Computed properties of CsKLi2ZrSe4 (P2)

CsKLi2ZrSe4 was built from Cs2Li2ZrSe4 (C222; itself a constructed crystal) by replacing 50% of the Cs by K in an ordered pattern.

Our DFT code relaxed the cell in r2SCAN, with our DFT code's soft PAW datasets, plane waves to 500 eV, Gaussian smearing of 0.02 eV. That geometry also served for the hybrid HSE06 (our DFT code). A copy was also relaxed with PBEsol (our DFT code).

Computing times, on virtual CPUs of a shared AMD EPYC server
Method | k-points | One run
r2SCAN (our DFT code) | 4×4×4 | 88 s on 1 CPU
PBEsol (our DFT code) | 4×4×4 | 50 s on 1 CPU
r2SCAN+D3(BJ)-ATM (our DFT code) | 4×4×4 | 2.6 min on 1 CPU
TASK (GPAW) | 4×4×4 | not given
CAM-B3LYP (VASP) | 3×3×2 | not given
HSE06 (our DFT code) | 3×3×2 | 69 s on 1 CPU
One run is the wall time to compute the 9-atom cell from scratch, at fixed geometry with those k-points, plus any analysis of its bands, orbitals and charges, which differs between methods.

data_CsKLi2ZrSe4
_symmetry_space_group_name_H-M 'P2'
_symmetry_Int_Tables_number 3
_cell_length_a 6.338
_cell_length_b 6.305
_cell_length_c 7.52
_cell_angle_alpha 90
_cell_angle_beta 111.7
_cell_angle_gamma 90
loop_
_atom_site_label
_atom_site_fract_x
_atom_site_fract_y
_atom_site_fract_z
Li1 0 0.9933 0
Li2 0.5 0.4961 0
Se1 0.355 0.2294 0.2011
Se2 0.1791 0.7618 0.7978
Zr1 0.5 0.996 0
K1 0.5 0.7605 0.5
Cs1 0 0.2716 0.5

Property | r2SCAN | HSE06 | PBEsol
Band gap (eV) | 2.87 | 3.36 | 2.40
Formation energy (eV/atom) | −1.518 | n/a | −1.289
Volume per atom (Å³) | 31.02 | n/a | 29.64
Bulk modulus (GPa) | n/a | n/a | 16
Harmonic-mean hole mass (m_e) | 1.06 | n/a | 0.95
Long-wavelength refractive index | 1.94 | n/a | 2.06

In r2SCAN the valence edge is mainly Se p. CAM-B3LYP typically makes a semiconductor's gap 2.5 eV too wide. The hybrid CAM-B3LYP in the program VASP disagrees on the band gap, giving 6.28 eV.

At 0 K, r2SCAN finds a vibration that is very soft or unstable. Its r2SCAN energy of mixing from Cs2Li2ZrSe4 and K2Li2ZrSe4 in the C222 structure is +4 meV/atom.